Relaxed structures: Pm-3m Ni3Ge(110) on P42/mnm IrO2(100)

3 cells of Ni3Ge(110) on 4 of IrO2(100), with [1-11] along [001]; the film is strained by +3.6% and +3.5% in the plane and −2.1% along its normal. The learned potential PET-MAD placed the film on the substrate, for up to three pairs of terminations. DFT then relaxed up to 6 Å on each side of the interface, with the rest of the substrate held and the rest of the film rigid, and the same atoms of each slab alone.

The interface (15 Ge, 24 Ir, 45 Ni and 48 O atoms), relaxed in r2SCAN+rVV10:
132
Lattice="6.3177 0 0 0 8.9403 0 0 0 38.4" pbc="T T F"
O 3.157 1.662 6.662
O 6.316 1.662 6.662
O 3.157 6.132 6.662
O 6.316 6.132 6.662
Ir 1.576 2.199 7.664
Ir 4.735 2.199 7.664
Ir 1.576 6.669 7.664
Ir 4.735 6.669 7.664
O 3.156 3.123 8.514
O 6.314 3.123 8.514
O 3.156 7.593 8.514
O 6.314 7.593 8.514
O 1.58 0.891 9.063
O 4.739 0.891 9.063
O 1.58 5.361 9.063
O 4.739 5.361 9.063
Ir 0 0.009 9.907
Ir 3.159 0.009 9.907
Ir 0 4.479 9.907
Ir 3.159 4.479 9.907
O 1.58 3.613 10.777
O 4.739 3.613 10.777
O 1.58 8.083 10.777
O 4.739 8.083 10.777
O 0 1.378 11.297
O 3.158 1.378 11.297
O 0 5.848 11.297
O 3.158 5.848 11.297
Ir 1.579 2.235 12.164
Ir 4.738 2.235 12.164
Ir 1.579 6.705 12.164
Ir 4.738 6.705 12.164
O 0 3.09 13.019
O 3.159 3.09 13.019
O 0 7.56 13.019
O 3.159 7.56 13.019
O 1.579 0.855 13.544
O 4.738 0.855 13.544
O 1.579 5.325 13.544
O 4.738 5.325 13.544
Ir 0 4.467 14.396
Ir 3.159 4.465 14.397
Ir 0 8.937 14.4
Ir 3.158 8.935 14.401
O 1.575 3.596 15.225
O 4.742 3.595 15.235
O 1.574 8.055 15.229
O 4.742 8.06 15.238
O 0 1.361 15.808
O 3.154 1.358 15.806
O 0.001 5.814 15.814
O 3.154 5.812 15.809
Ir 4.74 2.247 16.647
Ir 1.573 2.259 16.64
Ir 1.573 6.706 16.645
Ir 4.739 6.695 16.643
O 3.148 3.174 17.402
O 0 7.618 17.443
O 3.153 7.637 17.373
O 0.005 3.149 17.468
O 4.71 0.929 18.071
O 1.581 1.003 18.122
O 4.713 5.374 18.08
O 1.589 5.468 18.161
Ir 3.125 8.927 18.839
Ir 6.291 0.1 18.936
Ir 3.137 4.449 18.905
Ir 6.291 4.577 18.97
O 4.8 3.383 19.617
O 4.795 7.868 19.602
O 1.529 8.093 19.712
O 1.528 3.678 19.891
Ni 5.569 1.856 20.688
Ni 5.606 6.406 20.728
Ni 1.63 0.524 20.965
Ni 1.635 5.232 20.963
Ni 3.937 8.389 21.115
Ni 3.993 3.888 21.197
Ni 1.444 2.859 21.767
Ge 3.557 1.623 22.101
Ge 1.49 7.388 22.129
Ge 5.877 4.652 22.222
Ni 3.559 6.125 22.211
Ni 5.906 0.053 22.269
Ni 5.63 2.444 23.177
Ni 5.692 6.811 23.309
Ni 1.535 0.971 23.378
Ni 3.469 3.842 23.437
Ni 1.492 5.294 23.417
Ni 3.573 8.369 23.403
Ge 1.442 3.087 24.521
Ge 5.684 0.164 24.59
Ni 3.623 1.63 24.581
Ni 5.659 4.594 24.592
Ge 3.591 6.11 24.585
Ni 1.448 7.622 24.553
Ni 5.72 2.364 25.735
Ni 1.489 0.886 25.799
Ni 3.577 3.857 25.826
Ni 1.468 5.373 25.806
Ni 5.676 6.859 25.766
Ni 3.564 8.331 25.809
Ni 5.684 0.144 26.994
Ge 3.578 1.635 26.994
Ni 1.472 3.125 26.994
Ge 5.684 4.615 26.994
Ni 3.578 6.105 26.994
Ge 1.472 7.595 26.994
Ni 1.471 0.891 28.226
Ni 5.686 2.379 28.229
Ni 3.577 3.871 28.226
Ni 1.474 5.359 28.229
Ni 5.683 6.851 28.226
Ni 3.58 8.339 28.229
Ge 5.684 0.144 29.385
Ni 3.578 1.637 29.383
Ge 1.472 3.124 29.385
Ni 5.684 4.617 29.383
Ge 3.578 6.104 29.385
Ni 1.472 7.597 29.383
Ni 1.495 0.875 30.71
Ni 5.657 2.4 30.712
Ni 3.601 3.855 30.71
Ni 1.445 5.38 30.712
Ni 5.707 6.835 30.71
Ni 3.551 8.361 30.712
Ni 5.681 0.149 31.688
Ge 3.574 1.639 31.749
Ni 1.47 3.129 31.688
Ge 5.68 4.619 31.749
Ni 3.575 6.109 31.688
Ge 1.469 7.599 31.749

The strained slab of Pm-3m Ni3Ge(110) alone (15 Ge and 45 Ni atoms), relaxed in r2SCAN+rVV10:
60
Lattice="6.3177 0 0 0 8.9403 0 0 0 24" pbc="T T F"
Ni 1.455 0.892 6.674
Ni 5.686 2.368 6.674
Ni 3.561 3.872 6.674
Ni 1.474 5.349 6.674
Ni 5.667 6.852 6.674
Ni 3.58 8.329 6.674
Ge 3.571 1.629 7.601
Ge 5.677 4.609 7.601
Ge 1.465 7.589 7.601
Ni 5.676 0.14 7.753
Ni 1.464 3.12 7.753
Ni 3.57 6.1 7.753
Ni 1.467 0.881 8.985
Ni 5.674 2.376 8.987
Ni 3.572 3.861 8.985
Ni 1.462 5.356 8.987
Ni 5.678 6.841 8.985
Ni 3.568 8.336 8.987
Ni 3.57 1.628 10.121
Ni 5.676 4.608 10.121
Ni 1.464 7.588 10.121
Ge 5.677 0.138 10.153
Ge 1.465 3.118 10.153
Ge 3.571 6.098 10.153
Ni 1.47 0.879 11.38
Ni 5.669 2.378 11.382
Ni 3.575 3.859 11.38
Ni 1.457 5.358 11.382
Ni 5.681 6.839 11.38
Ni 3.563 8.338 11.382
Ni 5.676 0.137 12.572
Ge 3.57 1.627 12.572
Ni 1.464 3.117 12.572
Ge 5.676 4.607 12.572
Ni 3.57 6.097 12.572
Ge 1.464 7.587 12.572
Ni 1.463 0.883 13.803
Ni 5.678 2.371 13.806
Ni 3.569 3.863 13.803
Ni 1.466 5.351 13.806
Ni 5.675 6.843 13.803
Ni 3.572 8.331 13.806
Ge 5.676 0.137 14.962
Ni 3.57 1.629 14.96
Ge 1.465 3.117 14.962
Ni 5.676 4.609 14.96
Ge 3.571 6.097 14.962
Ni 1.464 7.59 14.96
Ni 1.487 0.867 16.287
Ni 5.649 2.393 16.289
Ni 3.593 3.847 16.287
Ni 1.437 5.373 16.289
Ni 5.699 6.827 16.287
Ni 3.543 8.353 16.289
Ni 5.674 0.141 17.265
Ge 3.567 1.631 17.326
Ni 1.462 3.121 17.265
Ge 5.673 4.611 17.326
Ni 3.568 6.101 17.265
Ge 1.461 7.591 17.326

The interface (15 Ge, 24 Ir, 45 Ni and 48 O atoms), relaxed in r2SCAN+rVV10:
132
Lattice="6.3177 0 0 0 8.9403 0 0 0 38.4" pbc="T T F"
O 3.157 1.662 6.609
O 6.316 1.662 6.609
O 3.157 6.132 6.609
O 6.316 6.132 6.609
Ir 1.576 2.199 7.612
Ir 4.735 2.199 7.612
Ir 1.576 6.669 7.612
Ir 4.735 6.669 7.612
O 3.156 3.123 8.461
O 6.314 3.123 8.461
O 3.156 7.593 8.461
O 6.314 7.593 8.461
O 1.58 0.891 9.01
O 4.739 0.891 9.01
O 1.58 5.361 9.01
O 4.739 5.361 9.01
Ir 0 0.009 9.854
Ir 3.159 0.009 9.854
Ir 0 4.479 9.854
Ir 3.159 4.479 9.854
O 1.58 3.613 10.724
O 4.739 3.613 10.724
O 1.58 8.083 10.724
O 4.739 8.083 10.724
O 0 1.378 11.244
O 3.158 1.378 11.244
O 0 5.848 11.244
O 3.158 5.848 11.244
Ir 1.579 2.235 12.111
Ir 4.738 2.235 12.111
Ir 1.579 6.705 12.111
Ir 4.738 6.705 12.111
O 0 3.09 12.966
O 3.159 3.09 12.966
O 0 7.56 12.966
O 3.159 7.56 12.966
O 1.579 0.855 13.491
O 4.738 0.855 13.491
O 1.579 5.325 13.491
O 4.738 5.325 13.491
Ir 0.001 4.463 14.349
Ir 3.16 4.462 14.346
Ir 0.001 8.934 14.347
Ir 3.159 8.934 14.345
O 1.581 3.582 15.175
O 4.739 3.58 15.175
O 1.58 8.056 15.172
O 4.739 8.054 15.172
O 0.005 1.337 15.77
O 3.16 1.338 15.764
O 0.004 5.808 15.769
O 3.162 5.808 15.764
Ir 1.589 2.238 16.599
Ir 4.735 2.231 16.594
Ir 1.592 6.712 16.59
Ir 4.733 6.711 16.592
O 0 3.185 17.328
O 3.165 3.162 17.346
O 0.002 7.664 17.316
O 3.166 7.656 17.331
O 1.598 1.007 18.118
O 4.739 0.963 18.077
O 1.595 5.457 18.083
O 4.746 5.464 18.073
Ir 0.036 0.011 18.795
Ir 0.011 4.508 18.804
Ir 3.17 0.049 18.894
Ir 3.198 4.515 18.871
O 1.563 3.426 19.471
O 4.787 3.437 19.505
O 4.749 7.84 19.482
O 1.603 7.948 19.512
Ge 3.178 5.649 21.041
Ni 1.179 7.034 21.018
Ni 3.308 1.204 21.084
Ge 1.348 2.608 21.086
Ni 5.299 4.202 21.066
Ge 5.21 8.655 21.088
Ni 1.083 0.417 22.08
Ni 5.464 1.941 22.128
Ni 1.103 4.88 22.194
Ni 5.338 6.398 22.163
Ni 3.222 7.856 22.227
Ni 3.266 3.381 22.272
Ge 5.363 4.133 23.446
Ni 3.241 5.63 23.428
Ge 1.12 7.13 23.412
Ni 5.354 8.616 23.449
Ge 3.252 1.141 23.475
Ni 1.157 2.65 23.47
Ni 1.156 0.399 24.598
Ni 5.353 1.908 24.617
Ni 1.15 4.889 24.645
Ni 5.353 6.365 24.633
Ni 3.249 3.413 24.677
Ni 3.253 7.85 24.662
Ni 1.137 7.122 25.842
Ni 3.25 1.157 25.859
Ge 1.144 2.64 25.878
Ni 5.365 4.134 25.855
Ge 3.249 5.633 25.871
Ge 5.36 8.609 25.87
Ni 1.144 0.412 27.069
Ni 5.356 1.902 27.069
Ni 3.25 3.392 27.069
Ni 1.144 4.883 27.069
Ni 5.356 6.372 27.069
Ni 3.25 7.863 27.069
Ge 3.251 1.157 28.279
Ni 1.144 2.647 28.314
Ge 5.357 4.137 28.279
Ni 3.25 5.627 28.314
Ge 1.145 7.117 28.279
Ni 5.356 8.607 28.314
Ni 1.14 0.416 29.457
Ni 5.358 1.902 29.457
Ni 3.246 3.397 29.457
Ni 1.146 4.882 29.457
Ni 5.352 6.377 29.457
Ni 3.252 7.862 29.457
Ni 3.251 1.158 30.684
Ni 5.357 4.138 30.684
Ni 1.145 7.118 30.684
Ge 1.149 2.648 30.836
Ge 3.255 5.628 30.836
Ge 5.361 8.608 30.836
Ni 1.158 0.406 31.769
Ni 5.351 1.91 31.767
Ni 3.264 3.386 31.769
Ni 1.139 4.89 31.767
Ni 5.37 6.366 31.769
Ni 3.245 7.87 31.767

The strained slab of Pm-3m Ni3Ge(110) alone (15 Ge and 45 Ni atoms), relaxed in r2SCAN+rVV10:
60
Lattice="6.3177 0 0 0 8.9403 0 0 0 24" pbc="T T F"
Ni 3.266 1.121 6.705
Ge 1.161 2.611 6.674
Ni 5.372 4.101 6.705
Ge 3.267 5.591 6.674
Ni 1.163 7.08 6.705
Ge 5.373 8.571 6.674
Ni 1.139 0.391 7.709
Ni 5.394 1.85 7.709
Ni 3.245 3.371 7.709
Ni 1.183 4.83 7.71
Ni 5.352 6.352 7.709
Ni 3.289 7.811 7.71
Ge 3.269 1.119 9.012
Ni 1.162 2.609 9.038
Ge 5.374 4.099 9.012
Ni 3.268 5.589 9.038
Ge 1.162 7.079 9.012
Ni 5.374 8.57 9.039
Ni 1.168 0.37 10.188
Ni 5.37 1.868 10.189
Ni 3.273 3.35 10.188
Ni 1.158 4.847 10.189
Ni 5.379 6.331 10.188
Ni 3.264 7.827 10.189
Ni 3.268 1.119 11.418
Ge 1.163 2.608 11.447
Ni 5.373 4.099 11.418
Ge 3.268 5.589 11.447
Ni 1.162 7.079 11.418
Ge 5.374 8.569 11.447
Ni 1.162 0.374 12.625
Ni 5.374 1.864 12.625
Ni 3.268 3.354 12.625
Ni 1.162 4.844 12.625
Ni 5.374 6.334 12.625
Ni 3.268 7.824 12.625
Ge 3.269 1.118 13.835
Ge 5.375 4.098 13.835
Ge 1.163 7.079 13.835
Ni 1.162 2.608 13.87
Ni 3.268 5.589 13.87
Ni 5.374 8.569 13.87
Ni 1.158 0.378 15.014
Ni 5.375 1.863 15.013
Ni 3.264 3.358 15.014
Ni 1.164 4.844 15.013
Ni 5.37 6.338 15.014
Ni 3.27 7.824 15.013
Ni 3.269 1.12 16.241
Ni 5.375 4.1 16.241
Ni 1.163 7.08 16.241
Ge 1.167 2.609 16.392
Ge 3.273 5.589 16.392
Ge 5.379 8.569 16.392
Ni 1.176 0.367 17.326
Ni 5.369 1.871 17.324
Ni 3.282 3.347 17.326
Ni 1.157 4.851 17.324
Ni 5.388 6.327 17.326
Ni 3.263 7.831 17.324
